Relaxed crystal structures

KEuNb2O6 (Imm2), relaxed in r2SCAN:
{"group": "Imm2", "cell": {"a": 5.672, "b": 8.016, "c": 5.675}, "sites": [["K", "2a", 0, 0, 0], ["Eu", "2b", 0, 0.5, 0.0007], ["Nb", "4d", 0, 0.25, 0.4999], ["O", "2a", 0, 0, 0.4861], ["O", "2b", 0, 0.5, 0.5214], ["O", "8e", 0.2481, 0.2589, 0.248]]}

EuNbO4 (C2/c), relaxed in r2SCAN:
{"group": "I2/a", "cell": {"a": 5.142, "b": 11.105, "c": 5.385, "beta": 94.19}, "sites": [["Eu", "4e", 0.25, 0.6283, 0], ["Nb", "4e", 0.25, 0.1069, 0], ["O", "8f", 0.0465, 0.0314, 0.2418], ["O", "8f", 0.493, 0.2101, 0.1572]]}

EuNbO4 (I41/a), relaxed in r2SCAN:
{"group": "I4_1/a", "origin": 2, "cell": {"a": 5.27, "c": 11.116}, "sites": [["Eu", "4b", 0, 0.25, 0.625], ["Nb", "4a", 0, 0.25, 0.125], ["O", "16f", 0.174, 0.0049, 0.2149]]}

EuNbO4 (P2/c), relaxed in r2SCAN:
{"group": "P2/a", "cell": {"a": 5.369, "b": 5.496, "c": 5.181, "beta": 95.79}, "sites": [["Eu", "2e", 0.25, 0.7585, 0], ["Nb", "2f", 0.25, 0.2995, 0.5], ["O", "4g", 0.481, 0.4414, 0.268], ["O", "4g", 0.0989, 0.0821, 0.2584]]}

Eu2Nb5O9 (P4/mmm), relaxed in r2SCAN:
{"group": "P4/mmm", "cell": {"a": 4.148, "c": 12.007}, "sites": [["Eu", "2h", 0.5, 0.5, 0.1701], ["Nb", "1a", 0, 0, 0], ["Nb", "2g", 0, 0, 0.335], ["Nb", "2e", 0, 0.5, 0.5], ["O", "2f", 0, 0.5, 0], ["O", "2g", 0, 0, 0.1616], ["O", "4i", 0, 0.5, 0.3216], ["O", "1d", 0.5, 0.5, 0.5]]}

EuNbO3 (Imma), relaxed in r2SCAN:
{"group": "Imma", "cell": {"a": 5.672, "b": 7.984, "c": 5.722}, "sites": [["Eu", "4e", 0, 0.25, 0.5071], ["Nb", "4a", 0, 0, 0], ["O", "4e", 0, 0.25, 0.0632], ["O", "8g", 0.25, 0.966, 0.25]]}

EuNbO4 (R-3m), relaxed in r2SCAN:
{"group": "R-3m", "cell": {"a": 3.714, "c": 17.501}, "sites": [["Nb", "3a", 0, 0, 0], ["Eu", "3b", 0, 0, 0.5], ["O", "6c", 0, 0, 0.1128], ["O", "6c", 0, 0, 0.3589]]}

EuNbO4 (P2/c), relaxed in r2SCAN:
{"group": "P2/c", "cell": {"a": 6.173, "b": 3.987, "c": 6.345, "beta": 111.51}, "sites": [["Eu", "2e", 0, 0.26, 0.25], ["Nb", "2f", 0.5, 0.8538, 0.25], ["O", "4g", 0.1635, 0.2455, 0.646], ["O", "4g", 0.4169, 0.2419, 0.3958]]}
